Relaxed crystal structures

HfOsB (Pnma), relaxed in r2SCAN:
{"group": "Pnma", "cell": {"a": 6.716, "b": 3.168, "c": 7.499}, "sites": [["Hf", "4c", 0.029, 0.25, 0.6818], ["Os", "4c", 0.1678, 0.25, 0.0601], ["B", "4c", 0.2637, 0.25, 0.3633]]}
